Relaxed structures: amorphous SiO2/HfO2 with an oxide layer of 75% U and 25% Nd

Each slab has the added oxide between SiO2 below and HfO2 above. Learned potentials melted, quenched and relaxed it. DFT then relaxed only its middle, for up to 12 steps.

A slab (Hf24Nd2O117Si24U6), relaxed in r2SCAN:
173
Lattice="10.5 0 0 0 10.5 0 0 0 30" pbc="T T F"
O 6.88 1.986 5.149
O 9.453 3.037 5.138
O 0.9 5.006 5.242
O 8.8 5.603 5.363
O 7.811 8.13 5.384
O 8.746 0.333 5.522
O 3.539 5.602 5.54
O 6.226 5.941 5.642
Si 8.409 1.913 5.724
O 4.389 0.881 5.801
O 4.967 3.49 5.847
Si 9.922 4.499 5.758
O 1.839 7.519 5.753
Si 2.026 5.938 6.006
Si 7.684 6.596 5.985
Si 5.539 1.998 6.071
O 10.185 8.838 6.071
Si 8.664 9.329 6.132
O 2.057 10.131 6.053
Si 4.941 5.082 6.158
Si 1.22 8.806 6.495
Si 3.386 0.126 6.842
O 8.416 2.32 7.296
O 10.035 4.465 7.387
O 3.985 9.291 7.528
O 5.978 1.661 7.617
O 1.813 5.718 7.606
O 7.998 6.759 7.599
O 8.048 9.364 7.652
O 4.933 5.23 7.762
O 3.024 1.074 8.086
O 1.264 8.725 8.117
O 1.68 3.224 8.184
Si 0.859 4.606 8.301
O 5.887 7.891 8.311
Si 7.259 2.281 8.411
Si 7.469 8.053 8.451
Si 4.512 8.521 8.829
O 6.821 3.769 8.883
Si 2.862 2.401 8.953
O 4.233 3.192 9.031
Si 5.319 4.381 9.096
O 3.725 7.192 9.315
O 7.751 1.425 9.65
Si 0.987 8.943 9.689
O 0.396 4.967 9.79
O 7.528 8.397 10.041
O 4.659 9.569 10.032
O 1.442 10.425 10.091
O 10.036 8.59 10.351
O 2.672 2.061 10.557
O 5.239 4.921 10.632
O 1.811 7.979 10.667
Si 3.091 7.019 10.787
O 2.495 5.583 11.178
Si 2.184 0.697 11.306
Si 7.689 1.573 11.255
Si 0.903 5.198 11.312
Si 7.484 9.102 11.49
Si 4.51 9.272 11.625
O 8.107 0.069 11.701
O 6.221 2.106 11.69
O 8.916 2.493 11.807
O 10.48 6.389 11.928
O 4.023 7.742 11.891
Si 10.043 7.939 11.869
O 3.419 10.402 12.044
O 0.865 3.865 12.19
O 6.024 9.258 12.194
O 1.088 1.051 12.421
U 4.9 3.635 12.443
O 8.451 8.095 12.359
O 0.321 8.863 12.935
U 10.311 2.414 13.325
O 3.911 4.906 13.432
O 6.59 4.11 13.536
O 4.192 2.486 13.834
O 9.575 4.126 14.138
O 8.342 6.159 14.1
Si 0.837 9.062 14.47
O 8.405 1.994 14.567
O 2.384 8.668 14.576
O 1.067 2.569 14.795
U 7.863 7.746 14.845
O 5.823 7.767 14.821
O 7.814 9.614 14.786
O 0.462 0.023 15.075
O 1.226 5.552 15.112
U 7.847 3.909 15.191
Nd 2.912 3.816 15.446
O 10.345 7.994 15.351
O 4.853 10.131 15.927
O 3.583 6.635 15.98
U 4.134 8.394 16.011
O 7.121 5.564 16.122
O 6.45 2.954 16.156
Nd 7.01 0.724 16.253
U 0.972 6.623 16.626
Hf 0.383 1.02 16.805
O 9.581 2.576 16.942
O 2.215 2.132 17.133
O 7.6 8.014 17.114
O 2.142 8.65 17.082
O 2.216 5.237 17.434
O 9.63 5.45 17.4
O 9.158 10.371 17.397
Hf 7.57 6.054 18.036
O 4.45 8.58 18.333
O 6.653 0.189 18.477
O 1.149 0.301 18.591
O 5.673 6.168 18.553
Hf 9.553 3.532 18.661
O 0.864 7.248 18.665
Hf 8.053 9.282 18.665
O 7.582 4.185 18.95
O 4.765 2.209 18.966
Hf 2.565 8.959 19.025
Hf 2.692 2.13 19.116
O 1.006 3.697 19.073
O 8.506 7.22 19.431
Hf 2.156 5.363 19.479
O 3.489 0.173 19.728
O 9.336 1.886 19.686
O 3.607 4.115 19.889
O 3.221 7.129 19.995
Hf 5.451 0.536 20.063
Hf 5.687 3.862 20.087
Hf 5.205 7.33 20.13
O 9.273 9.451 20.228
Hf 0.065 0.551 20.357
Hf 10.248 7.567 20.417
O 6.25 9.084 20.535
O 1.222 9.065 20.716
O 1.542 1.869 20.795
O 6.425 2.159 20.831
O 0.809 5.838 20.826
O 6.186 5.679 20.88
O 5.166 0.416 22.448
O 10.415 0.414 22.445
O 5.165 3.914 22.449
O 10.414 3.909 22.44
O 5.165 7.414 22.448
O 10.412 7.412 22.441
O 2.445 0.413 22.639
O 7.695 0.418 22.643
O 2.445 3.915 22.636
O 7.693 3.916 22.642
O 2.444 7.413 22.64
O 7.694 7.417 22.648
Hf 1.33 2.163 22.922
Hf 6.579 2.167 22.932
Hf 1.332 5.662 22.922
Hf 6.582 5.666 22.933
Hf 1.332 9.163 22.924
Hf 6.582 9.168 22.931
Hf 3.917 0.413 24.031
Hf 9.169 0.416 24.031
Hf 3.915 3.913 24.031
Hf 9.169 3.913 24.029
Hf 3.918 7.413 24.032
Hf 9.172 7.414 24.032
O 2.772 2.166 24.447
O 5.215 2.164 24.408
O 10.467 2.164 24.401
O 5.216 5.665 24.407
O 10.467 5.662 24.397
O 5.216 9.163 24.404
O 10.468 9.159 24.4
O 8.024 2.167 24.456
O 2.773 5.663 24.453
O 8.026 5.665 24.458
O 2.773 9.164 24.454
O 8.026 9.17 24.458

A slab (Hf24Nd2O117Si24U6), relaxed in r2SCAN:
173
Lattice="10.5 0 0 0 10.5 0 0 0 31" pbc="T T F"
O 8.882 0.385 5.367
O 0.942 1.291 5.46
O 3.593 0.827 5.594
O 0.524 9.231 5.59
O 6.196 0.616 5.679
O 0.556 6.672 5.822
Si 10.387 0.167 5.947
O 2.601 3.229 6.102
Si 7.65 1.052 6.213
Si 2.325 1.642 6.203
O 7.774 2.646 6.16
O 9.667 4.363 6.318
O 2.803 8.039 6.326
Si 1.197 8.036 6.442
O 5.389 7.23 6.509
Si 4.857 0.524 6.578
O 7.023 5.058 6.583
Si 8.195 3.984 6.939
O 4.294 5.002 6.914
Si 0.125 5.529 6.888
Si 5.708 5.776 7.171
Si 4.173 8.086 7.187
Si 2.924 4.26 7.317
O 4.696 9.592 7.279
O 1.544 5.079 7.548
O 10.269 0.291 7.557
O 7.701 0.554 7.765
O 2.305 1.253 7.806
O 4.858 1.587 7.836
O 9.619 6.216 7.982
O 0.794 8.129 8.04
O 8.339 3.732 8.536
O 8.791 8.791 8.462
Si 8.999 10.402 8.467
Si 3.509 1.893 8.713
O 3.242 3.494 8.723
O 3.883 7.493 8.68
Si 9.894 7.629 8.718
O 5.988 5.991 8.758
Si 4.891 6.731 9.708
O 9.104 0.344 9.989
O 3.511 1.258 10.182
Si 8.406 3.849 10.162
O 10.194 7.425 10.298
O 9.566 2.827 10.677
O 5.925 4.311 10.714
O 8.844 5.305 10.725
O 4.117 5.698 10.688
O 5.599 7.834 10.691
O 0.969 0.916 10.897
Si 9.898 1.279 11.024
O 7.024 3.356 10.959
Si 2.436 1.378 11.383
Si 10.025 6.216 11.364
O 0.888 5.316 11.504
O 2.271 2.958 11.694
Si 4.854 4.88 11.977
Si 5.573 7.831 12.303
O 6.312 0.351 12.392
Si 1.822 4.327 12.38
O 9.379 0.91 12.493
O 2.985 0.489 12.609
O 5.537 6.225 12.776
O 9.695 6.915 12.817
O 3.238 5.029 12.859
O 4.307 8.653 12.896
O 5.29 3.617 13.008
O 6.987 8.261 12.996
O 7.733 4.668 13.194
O 1.673 8.9 13.51
Si 3.127 9.636 13.489
U 7.669 10.494 13.486
Si 6.697 3.479 13.776
O 1.063 4.036 13.801
O 7.552 2.151 13.993
Hf 0.068 8.089 14.286
U 7.435 6.27 14.412
O 9.177 9.857 14.564
O 3.547 9.94 15.032
O 0.868 1.423 15.07
U 10.223 2.859 15.126
O 0.924 6.446 15.104
U 2.761 5.42 15.209
O 6.481 4.184 15.261
O 5.952 7.172 15.252
O 8.822 7.458 15.33
O 3.376 3.504 15.371
O 3.478 7.125 15.383
O 6.604 10.197 15.415
O 9.188 4.483 15.498
Hf 5.203 8.874 16.014
O 8.784 2.109 16.443
O 0.472 8.637 16.362
O 1.145 4.077 16.673
O 7.537 5.819 16.931
U 1.833 10.125 16.939
Hf 7.578 3.744 17.026
Nd 9.885 6.449 17.12
Nd 8.385 10.108 17.169
O 3.847 5.073 17.255
O 3.117 1.24 17.351
O 5.902 2.538 17.389
O 3.759 9.053 17.434
O 0.246 0.477 17.498
U 3.677 3.153 17.455
O 6.528 8.531 17.496
Si 0.692 4.155 18.264
O 9.556 4.25 18.269
Hf 6.732 6.672 18.673
O 1.189 5.652 18.772
O 8.604 7.513 18.782
O 7.841 1.044 18.907
O 1.486 2.935 18.933
O 7.053 4.351 18.961
O 1.955 9.523 19.013
O 4.256 3.02 19.326
O 5.031 7.368 19.344
Hf 5.994 1.888 19.357
O 5.14 0.172 19.502
Hf 4.03 9.025 19.464
O 9.724 9.652 19.94
Hf 8.435 4.331 20.513
O 9.752 2.797 20.612
O 7.269 6.292 20.736
Hf 8.764 0.798 20.755
O 9.883 5.691 20.757
Hf 1.338 6.178 20.821
O 2.759 7.89 20.813
Hf 8.819 7.902 20.793
O 2.618 0.808 20.891
Hf 1.312 2.413 20.924
Hf 1.149 9.636 20.884
O 7.073 2.487 21.001
O 2.187 4.337 21.132
O 7.499 9.539 21.19
O 0.255 7.885 21.426
O 0.181 0.774 21.558
O 4.65 9.531 22.066
O 4.605 2.569 22.198
O 4.622 6.038 22.206
O 8.033 4.358 22.593
Hf 3.647 0.795 22.74
O 8.072 0.912 22.711
O 8.073 7.675 22.722
O 2.184 2.511 22.817
Hf 3.625 4.311 22.75
O 2.164 6.178 22.785
Hf 3.668 7.799 22.782
O 2.19 9.543 22.793
Hf 6.565 2.564 23.046
Hf 6.564 6.067 23.046
Hf 6.565 9.565 23.049
O 5.674 0.815 23.671
O 10.15 2.555 23.703
O 5.676 4.315 23.664
O 10.149 6.06 23.705
O 5.674 7.815 23.673
O 10.149 9.559 23.714
Hf 9.086 0.813 24.419
Hf 9.088 4.313 24.406
Hf 9.087 7.813 24.415
O 2.727 0.811 24.592
Hf 1.4 2.56 24.639
O 2.729 4.315 24.591
Hf 1.401 6.061 24.641
O 2.731 7.813 24.602
Hf 1.401 9.559 24.645
O 7.872 2.562 24.765
O 7.87 6.057 24.761
O 7.87 9.559 24.772
O 0.361 0.813 25.488
O 0.361 4.308 25.479
O 0.36 7.807 25.486

A slab (Hf24Nd2O117Si24U6), relaxed in r2SCAN:
173
Lattice="10.5 0 0 0 10.5 0 0 0 30" pbc="T T F"
O 8.595 2.858 5.09
O 0.786 3.398 5.266
O 10.207 0.818 5.355
O 5.875 2.416 5.412
O 2.65 5.409 5.429
O 3.262 2.797 5.565
O 3.583 8.041 5.639
O 1.741 9.798 5.631
Si 10.053 2.413 5.693
O 4.184 0.282 5.851
Si 7.246 3.088 5.992
Si 2.167 3.931 5.97
O 9.866 8.601 6.049
Si 4.482 1.883 6.096
O 5.073 6.066 6.203
Si 3.532 6.531 6.243
O 7.477 7.368 6.24
Si 3.209 9.513 6.226
Si 0.245 10.005 6.165
O 7.181 4.684 6.274
Si 6.567 6.095 6.777
Si 8.673 8.107 7.073
O 10.048 2.59 7.303
O 7.49 2.323 7.401
O 2.063 4.099 7.604
O 4.572 2.184 7.685
O 2.935 6.519 7.763
O 3.147 9.309 7.829
O 0.291 10.341 7.755
O 8.343 9.506 7.867
Si 8.811 2.454 8.323
O 8.938 7.068 8.342
O 6.499 6.269 8.398
Si 2.335 5.307 8.675
Si 9.527 10.202 8.765
O 8.807 3.761 9.225
O 8.996 1.145 9.258
Si 4.204 1.991 9.276
O 0.93 5.498 9.421
Si 7.657 6.823 9.391
Si 3.444 9.492 9.386
O 3.519 0.585 9.651
O 3.545 5.313 9.793
O 4.907 8.968 9.807
O 5.602 2.277 10.034
O 10.099 9.323 10.015
O 3.079 2.901 10.092
O 7.311 8.192 10.168
O 2.24 8.817 10.208
O 7.766 5.685 10.541
Si 8.501 4.255 10.717
Si 6.169 9.142 10.823
O 6.727 0.186 10.939
Si 3.309 4.272 10.995
Si 0.66 5.558 11.028
Si 0.801 8.727 10.977
Si 6.467 1.756 11.319
O 0.58 7.135 11.343
O 7.607 3.061 11.428
O 9.882 4.657 11.452
O 1.872 4.666 11.696
O 4.21 3.872 12.221
O 5.688 8.64 12.258
O 0.895 9.63 12.308
O 0.074 1.674 12.806
O 5.794 1.981 12.755
Nd 2.232 2.116 12.965
O 5.494 6.077 13.002
O 9.179 8.189 12.973
O 8.279 0.338 13.3
U 6.168 4.13 13.44
O 7.847 5.057 13.503
Si 5.531 7.635 13.531
U 9.989 0.013 13.761
O 0.316 6.227 14.402
U 8.874 7.088 14.438
O 6.914 7.747 14.399
O 4.257 8.009 14.41
O 1.996 3.706 14.469
O 1.611 0.591 14.681
O 7.435 2.736 15.003
O 5.055 4.2 14.992
O 9.638 9.005 15.372
O 9.953 3.889 15.779
U 1.207 4.898 15.775
O 9.444 1 15.916
O 8.489 6.304 16.159
Si 1.835 0.65 16.291
O 3.143 5.436 16.465
O 3.375 0.166 16.614
U 8.357 2.702 16.644
O 5.715 6.459 16.648
Nd 3.954 8.117 16.587
O 5.003 2.223 16.69
O 5.74 9.911 16.746
O 1.566 2.152 16.857
Si 4.858 0.701 17.1
Hf 4.669 4.173 17.089
O 0.729 6.261 17.103
O 1.071 9.951 17.084
O 6.964 4.144 17.151
Hf 9.395 9.906 17.236
O 7.883 8.574 17.602
U 7.108 6.335 17.942
O 7.935 0.688 18.152
O 9.495 2.979 18.282
O 5.078 0.64 18.735
O 3.191 3.646 18.655
O 2.447 8.08 18.698
O 5.119 8.083 18.656
O 10.416 0.705 18.823
Hf 1.223 2.626 18.777
O 5.396 5.015 18.785
O 8.593 5.513 18.876
O 10.317 8.293 18.853
Hf 6.569 9.565 18.869
Hf 1.074 6.52 19.088
O 0.707 4.537 19.184
Hf 1.365 9.778 19.359
O 2.378 1.138 19.461
O 7.343 7.536 19.778
O 2.734 6.108 20.221
Hf 9.007 1.163 20.252
Hf 9.412 4.264 20.307
Hf 4.168 4.57 20.305
Hf 3.976 7.863 20.33
O 8.003 9.917 20.381
Hf 4.082 0.81 20.474
O 8.033 2.859 20.488
Hf 9.078 8.166 20.489
O 2.841 9.572 20.719
O 0.13 2.603 20.762
O 10.275 6.353 20.782
O 5.353 9.67 20.813
O 4.848 2.69 20.861
O 0.041 9.714 20.929
O 5.163 6.266 20.961
O 4.055 0.968 22.518
O 9.306 0.974 22.512
O 4.052 4.472 22.516
O 9.3 4.474 22.513
O 4.054 7.972 22.519
O 9.303 7.966 22.515
O 1.331 0.967 22.714
O 6.583 0.968 22.705
O 1.329 4.468 22.718
O 6.579 4.468 22.706
O 1.331 7.962 22.717
O 6.581 7.969 22.707
Hf 0.216 2.718 23
Hf 5.465 2.718 22.997
Hf 0.215 6.215 23.006
Hf 5.465 6.218 22.995
Hf 0.218 9.716 22.999
Hf 5.464 9.719 23
Hf 2.802 0.966 24.103
Hf 8.052 0.968 24.095
Hf 2.803 4.466 24.104
Hf 8.049 4.467 24.097
Hf 2.802 7.965 24.106
Hf 8.05 7.967 24.098
O 1.654 2.716 24.53
O 4.095 2.717 24.469
O 6.902 2.718 24.523
O 9.343 2.72 24.468
O 1.656 6.215 24.536
O 4.098 6.218 24.472
O 6.903 6.218 24.521
O 9.344 6.217 24.477
O 1.654 9.714 24.529
O 4.096 9.72 24.475
O 6.903 9.719 24.523
O 9.344 9.721 24.466

A slab (Hf24Nd2O117Si24U6), relaxed in r2SCAN:
173
Lattice="10.5 0 0 0 10.5 0 0 0 30" pbc="T T F"
O 8.186 3.61 5.134
O 2.804 2.815 5.152
O 5.684 2.677 5.3
O 4.209 0.537 5.363
O 9.304 6.249 5.39
O 7.726 0.898 5.518
O 0.268 4.088 5.473
O 0.856 7.983 5.575
Si 4.201 2.12 5.725
Si 7.235 2.443 5.808
Si 9.264 4.665 5.807
O 8.827 8.846 5.816
O 6.186 9.282 5.796
O 3.549 8.567 5.883
Si 1.425 3.113 6.044
Si 9.853 7.605 6.126
Si 4.667 9.713 6.184
Si 7.643 9.903 6.209
O 0.707 1.694 6.438
Si 2.077 8.446 6.559
O 1.689 9.894 7.163
O 4.124 2.274 7.331
O 7.365 2.613 7.43
O 1.978 3.761 7.429
O 8.797 4.752 7.361
Si 0.971 0.713 7.721
O 2.145 7.383 7.791
O 10.065 7.369 7.753
O 4.688 10.034 7.773
O 7.71 10.076 7.82
Si 2.926 2.761 8.298
Si 7.881 3.848 8.348
O 10.11 0.345 8.483
O 1.993 1.491 8.728
Si 0.854 7.152 8.756
O 6.731 4.759 9.055
Si 8.677 10.262 9.086
Si 4.813 10.117 9.325
O 3.525 3.664 9.469
O 8.879 3.407 9.559
O 0.77 5.727 9.562
O 6.238 9.575 9.794
O 8.023 0.979 9.935
O 4.606 1.121 9.91
O 1.051 8.182 10.024
O 8.565 8.932 10.053
O 3.791 9.132 10.083
Si 6.598 5.421 10.554
O 7.04 6.976 10.569
Si 7.032 8.62 10.832
Si 3.776 4.129 10.982
O 5.071 5.113 11.056
Si 0.938 5.349 11.137
Si 8.892 3.629 11.161
Si 7.668 1.059 11.495
Si 4.662 1.39 11.524
O 7.66 4.628 11.521
O 2.435 4.88 11.486
O 10.312 4.288 11.595
Si 1.322 8.174 11.638
Si 4.16 9.018 11.676
O 6.218 1.628 11.888
O 3.926 2.78 11.879
O 8.713 2.231 11.998
O 5.681 8.497 11.951
O 0.708 6.664 12.139
O 2.891 8.124 12.154
O 7.845 10.076 12.167
O 4.072 0.066 12.255
O 0.545 9.327 12.375
O 0.583 2.165 13.386
Nd 9.556 10.091 13.757
O 4.188 4.405 14.711
O 1.456 4.714 14.666
O 1.816 7.586 14.685
O 9.587 7.801 14.714
O 3.403 1.05 14.786
U 0.337 6.292 14.788
O 8.806 1.578 14.854
O 9.332 4.725 14.898
U 0.076 2.665 15.05
O 7.622 9.473 15.223
O 0.861 0.853 15.594
U 3.323 4.535 16.269
O 4.382 6.626 16.337
O 7.219 6.434 16.444
U 2.907 0.983 16.505
O 1.906 2.96 16.509
U 3.085 7.998 16.499
U 8.155 8.213 16.616
Nd 7.579 1.084 16.734
Hf 8.299 4.728 16.728
O 1.841 9.366 16.732
O 4.375 9.769 16.698
O 4.411 2.634 16.82
O 1.954 6.181 16.789
O 9.814 6.311 16.913
O 9.687 3.019 16.951
O 9.479 9.742 17.039
O 6.908 3.365 17.274
O 6.844 9.47 17.699
O 3.548 4.438 18.438
O 3.498 0.825 18.57
O 0.921 1.126 18.649
Hf 5.242 3.073 18.715
O 8.841 4.715 18.723
O 8.725 7.813 18.734
O 3.475 8.279 18.65
O 6.029 1.162 18.754
O 8.826 1.167 18.793
O 0.878 4.549 18.812
Hf 5.074 9.747 18.83
O 0.771 8.166 18.869
Hf 10.309 2.837 19.01
Hf 10.372 6.341 19.01
Hf 10.282 9.95 18.955
O 5.973 5.032 19.111
O 5.852 7.752 19.222
Si 5.463 6.351 19.898
Hf 2.447 4.517 20.192
Hf 2.46 1.101 20.284
Hf 7.532 1.124 20.311
Hf 2.341 8.219 20.283
O 6.622 2.936 20.385
Hf 7.731 4.617 20.384
O 1.5 6.343 20.423
Hf 7.643 8.178 20.372
O 1.345 2.807 20.502
O 3.928 2.854 20.538
O 1.288 9.95 20.522
O 6.534 9.866 20.463
O 4.035 6.259 20.642
O 9.094 9.796 20.648
O 9.151 2.937 20.713
O 9.222 6.312 20.742
O 3.884 9.857 20.698
O 6.672 6.36 21.014
O 2.807 1.107 22.385
O 8.058 1.101 22.386
O 2.804 4.596 22.382
O 8.054 4.604 22.385
O 2.809 8.102 22.381
O 8.057 8.101 22.386
O 0.084 1.101 22.583
O 5.337 1.101 22.576
O 0.082 4.602 22.581
O 5.332 4.599 22.579
O 0.085 8.1 22.575
O 5.335 8.102 22.582
Hf 4.218 2.85 22.869
Hf 9.47 2.85 22.869
Hf 4.221 6.35 22.865
Hf 9.468 6.351 22.869
Hf 9.471 9.85 22.869
Hf 4.223 9.852 22.867
Hf 1.556 1.1 23.97
Hf 6.806 1.1 23.969
Hf 1.556 4.599 23.968
Hf 6.803 4.6 23.969
Hf 1.557 8.099 23.964
Hf 6.807 8.1 23.972
O 2.849 2.852 24.345
O 8.098 2.853 24.34
O 2.851 6.35 24.335
O 8.1 6.352 24.344
O 2.851 9.852 24.336
O 8.101 9.85 24.342
O 5.656 2.85 24.395
O 0.408 2.851 24.396
O 0.409 6.353 24.394
O 5.658 6.35 24.393
O 0.41 9.848 24.395
O 5.659 9.854 24.397

A slab (Hf24Nd2O117Si24U6), relaxed in r2SCAN:
173
Lattice="10.5 0 0 0 10.5 0 0 0 30" pbc="T T F"
O 7.322 1.73 5.196
O 6.641 9.567 5.276
O 9.236 10.458 5.305
O 0.609 8.67 5.421
O 7.77 4.581 5.514
O 7.495 7.1 5.462
Si 7.697 0.242 5.749
O 1.306 0.767 5.665
O 10.034 6.24 5.728
O 2.22 6.694 5.922
O 4.83 7.526 5.864
Si 6.352 8.117 6.008
Si 0.179 10.134 5.96
O 3.028 2.708 6.135
Si 7.357 3.101 6.103
Si 8.454 5.959 6.104
O 4.219 4.967 6.224
Si 0.727 7.261 6.222
Si 3.73 6.478 6.488
O 5.844 3.1 6.72
Si 1.938 1.7 6.837
Si 4.263 3.494 6.891
O 8.655 2.882 7.031
O 7.672 0.173 7.383
O 0.671 2.4 7.638
O 6.643 8.289 7.591
O 0.143 10.117 7.59
O 8.443 6.073 7.738
O 0.541 7.594 7.822
O 2.887 0.908 7.923
O 3.634 6.554 8.086
Si 9.725 2.888 8.219
Si 7.491 9.409 8.392
O 3.903 3.24 8.483
Si 0.024 8.908 8.67
O 10.012 4.357 8.854
O 8.9 8.85 8.927
Si 3.402 1.815 9.175
Si 9.078 5.633 9.163
O 9.276 1.815 9.337
O 6.513 9.855 9.553
Si 3.635 7.046 9.7
O 4.16 8.612 9.887
O 4.408 0.835 9.987
O 10.017 6.626 10.037
O 7.812 5.207 10.056
O 0.743 8.974 10.087
O 2.194 2.226 10.16
Si 5.098 9.89 10.291
O 2.16 6.898 10.435
O 4.562 6.111 10.654
Si 0.683 7.469 10.768
Si 9.072 1.694 10.935
O 8.294 0.35 11.334
O 8.069 2.873 11.341
Si 7.754 4.449 11.493
O 0.079 1.609 11.58
Si 1.511 2.343 11.607
O 5.661 9.947 11.839
O 6.224 4.57 11.976
Si 4.949 5.535 12.141
O 1.346 3.866 12.212
O 0.146 7.747 12.289
O 7.976 8.582 12.315
Si 7.256 10.068 12.303
O 8.88 5.023 12.464
O 2.718 2.008 12.743
O 3.803 4.574 12.778
Si 9.304 8.133 13.11
O 5.282 6.717 13.215
Si 2.603 3.633 13.269
O 7.144 0.3 13.73
O 9.516 2.587 13.976
O 8.838 6.881 14.107
O 9.536 9.197 14.354
U 9.277 4.497 14.523
Nd 5.048 0.892 14.595
O 0.465 5.357 14.577
O 7.348 4.398 14.747
O 3.082 6.642 14.734
O 4.44 9.24 14.65
O 2.377 3.547 14.84
U 4.812 7.4 15.181
Nd 9.07 0.938 15.38
O 5.123 3.128 15.361
O 6.688 7.884 15.741
U 8.887 7.74 15.971
O 6.737 1.292 16.159
O 0.579 7.634 16.293
O 0.51 1.533 16.403
O 8.623 3.131 16.517
O 9.02 5.855 16.545
U 1.89 6.188 16.532
Hf 1.937 2.743 16.638
U 6.575 3.265 16.601
O 3.499 1.498 16.938
O 3.652 7.834 16.925
O 3.44 5.02 17
O 0.849 4.59 17.07
O 8.898 9.167 17.183
O 6.903 4.982 17.553
O 2.329 3.119 18.728
O 2.271 6.591 18.733
O 7.547 2.929 18.826
O 4.929 3.195 18.808
U 8.763 4.994 18.769
O 7.68 6.917 18.849
O 2.42 10.087 18.811
O 10.09 6.725 18.89
O 4.917 10.1 18.879
Hf 3.614 1.28 18.96
O 10.009 3.207 19.01
O 4.848 6.617 19.016
Hf 3.633 8.41 19.043
O 7.664 10.293 19.029
O 10.156 10.274 19.131
Hf 3.67 4.886 19.151
Hf 8.86 8.601 19.364
Hf 8.861 1.417 19.465
Hf 6.205 3.124 20.426
Hf 1.037 3.18 20.417
O 7.467 4.93 20.405
Hf 1.004 6.634 20.422
Hf 6.259 6.738 20.424
Hf 1.155 10.15 20.434
Hf 6.218 10.199 20.444
O 2.189 1.429 20.543
O 2.218 4.896 20.61
O 2.21 8.329 20.573
O 4.903 1.44 20.786
O 10.157 4.972 20.817
O 4.9 8.427 20.835
O 7.415 8.47 20.768
O 7.442 1.472 20.876
O 4.953 4.865 20.868
O 10.185 8.386 20.906
O 10.195 1.514 20.966
O 0.811 3.177 22.559
O 6.06 3.182 22.552
O 0.813 6.682 22.558
O 6.061 6.678 22.55
O 0.813 10.179 22.563
O 6.062 10.179 22.552
O 3.53 3.179 22.744
O 8.784 6.683 22.747
O 3.534 10.182 22.745
O 8.785 3.181 22.752
O 3.535 6.68 22.752
O 8.787 10.18 22.753
Hf 4.65 1.431 23.032
Hf 9.902 1.431 23.044
Hf 4.648 4.929 23.034
Hf 9.898 4.933 23.038
Hf 4.651 8.432 23.032
Hf 9.903 8.43 23.043
Hf 2.064 3.178 24.142
Hf 7.311 3.179 24.139
Hf 2.064 6.679 24.143
Hf 7.311 6.679 24.137
Hf 2.069 10.179 24.144
Hf 7.314 10.178 24.138
O 0.77 1.431 24.52
O 6.018 1.432 24.506
O 0.767 4.934 24.51
O 6.014 4.93 24.509
O 0.772 8.429 24.518
O 6.019 8.431 24.506
O 3.214 1.43 24.561
O 8.459 1.43 24.565
O 3.209 4.926 24.563
O 8.457 4.932 24.562
O 3.215 8.433 24.561
O 8.46 8.428 24.565
